Relaxed structures from a DFT study of gaseous InBr3(NHMe2); name: tribromo(dimethylamine)indium

They can include metastable forms and fragments. An ion may have rearranged or come apart. Learned potentials proposed many of the starting structures.

The neutral form of InBr3(NHMe2) (3 Br, 2 C, 7 H, 1 In and 1 N atoms, singlet), relaxed in ωB97X-D3(BJ):
14
pbc="F F F"
In -1.101 0.616 1.453
Br 0.31 -0.677 2.993
Br -3.346 -0.256 0.976
Br -0.845 3.059 1.463
C -0.153 -1.319 -0.779
N -0.07 0.127 -0.493
C 1.321 0.624 -0.485
H 0.331 -1.563 -1.738
H 0.35 -1.866 0.031
H -1.209 -1.622 -0.807
H -0.594 0.632 -1.203
H 1.317 1.707 -0.303
H 1.865 0.13 0.332
H 1.825 0.407 -1.441

The cation of InBr3(NHMe2) (3 Br, 2 C, 7 H, 1 In and 1 N atoms, charge +1, doublet), relaxed in ωB97X-D3(BJ):
14
pbc="F F F"
In -2.329 0.71 2.29
Br -0.715 -1.113 2.152
Br -3.882 1.154 4.038
Br -2.067 2.06 0.255
C 0.204 -1.146 -1.496
N 0.482 0.035 -0.735
C 1.799 0.425 -0.327
H 0.377 -0.912 -2.567
H 0.896 -1.951 -1.207
H -0.843 -1.443 -1.359
H -0.307 0.638 -0.456
H 1.962 0.038 0.699
H 2.553 -0.014 -0.995
H 1.868 1.521 -0.293

The anion of InBr3(NHMe2) (3 Br, 2 C, 7 H, 1 In and 1 N atoms, charge -1, doublet), relaxed in ωB97X-D3(BJ):
14
pbc="F F F"
In -1.172 0.702 1.707
Br 0.608 -0.985 2.834
Br -3.337 -0.389 0.669
Br -0.936 3.177 0.652
C -0.185 -1.265 -0.734
N -0.067 0.141 -0.337
C 1.325 0.603 -0.35
H 0.275 -1.446 -1.724
H 0.324 -1.883 0.02
H -1.245 -1.546 -0.759
H -0.623 0.729 -0.951
H 1.351 1.672 -0.1
H 1.886 0.043 0.412
H 1.796 0.446 -1.339

The neutral form of InBr2(NHMe2) (2 Br, 2 C, 7 H, 1 In and 1 N atoms, doublet), relaxed in ωB97X-D3(BJ):
13
pbc="F F F"
In -2.206 -0.222 0.101
Br -1.977 -0.11 -2.399
Br -2.221 -2.517 1.128
C 0.455 1.501 0.155
N 0.062 0.13 0.522
C 0.876 -0.891 -0.163
H -0.137 2.224 0.734
H 0.246 1.652 -0.914
H 1.528 1.678 0.341
H 0.162 0.004 1.525
H 0.556 -1.888 0.167
H 0.706 -0.808 -1.245
H 1.949 -0.753 0.05

The cation of InBr2(NHMe2) (2 Br, 2 C, 7 H, 1 In and 1 N atoms, charge +1, singlet), relaxed in ωB97X-D3(BJ):
13
pbc="F F F"
In -1.662 -1.077 -0.412
Br -1.573 -0.71 -2.759
Br -2.888 -2.11 1.341
C -0.058 1.432 0.254
N 0.075 -0.038 0.453
C 1.341 -0.567 -0.124
H -0.97 1.793 0.751
H -0.118 1.642 -0.823
H 0.813 1.955 0.675
H 0.074 -0.226 1.455
H 1.433 -1.639 0.101
H 1.326 -0.42 -1.213
H 2.206 -0.035 0.301

The anion of InBr2(NHMe2) (2 Br, 2 C, 7 H, 1 In and 1 N atoms, charge -1, singlet), relaxed in ωB97X-D3(BJ):
13
pbc="F F F"
In -2.113 -0.72 -1.376
Br -3.262 0.297 0.909
Br -1.545 1.723 -2.503
C 1.287 0.21 -0.72
N 0.07 0.051 0.058
C 0.253 -0.657 1.313
H 1.061 0.798 -1.621
H 2.101 0.71 -0.153
H 1.653 -0.783 -1.033
H -0.39 0.944 0.205
H -0.705 -0.683 1.851
H 0.566 -1.695 1.105
H 1.024 -0.193 1.964
